Relaxed structures: Ag3Sn with Ni on 4 of 18 Ag sites and Zn on 1 of 6 Sn sites

The cell and atoms relaxed within their starting symmetry. The learned potential PET-MAD chose the sites of any additives.

The crystal (Ag14Ni4Sn5Zn), relaxed in r2SCAN:
24
Lattice="5.8955 0.0994 -0.1658 2.8338 7.2112 -0.242 0.2507 1.4203 9.6058" pbc="T T T"
Ag 6.53 5.552 -0.279
Ag 3.615 5.502 -0.196
Zn 5.132 3.188 0.588
Ag 2.184 3.138 0.671
Ag 0.753 0.775 1.541
Ag 3.734 0.824 1.458
Ag 5.142 5.628 2.26
Sn 2.198 5.596 2.495
Ag 6.657 3.24 2.941
Ag 3.744 3.191 3.022
Ag 5.263 0.996 4.02
Sn 2.324 0.867 4.367
Ni 6.634 5.943 4.515
Ni 3.772 5.895 4.596
Sn 5.257 3.9 5.391
Ag 2.31 3.85 5.474
Ni 3.881 1.859 6.27
Ni 0.847 1.807 6.355
Sn 8.191 6.933 6.418
Ag 5.252 6.804 6.765
Ag 3.858 4.558 7.841
Ag 6.771 4.607 7.76
Sn 2.421 2.103 8.456
Ag 5.373 2.171 8.526
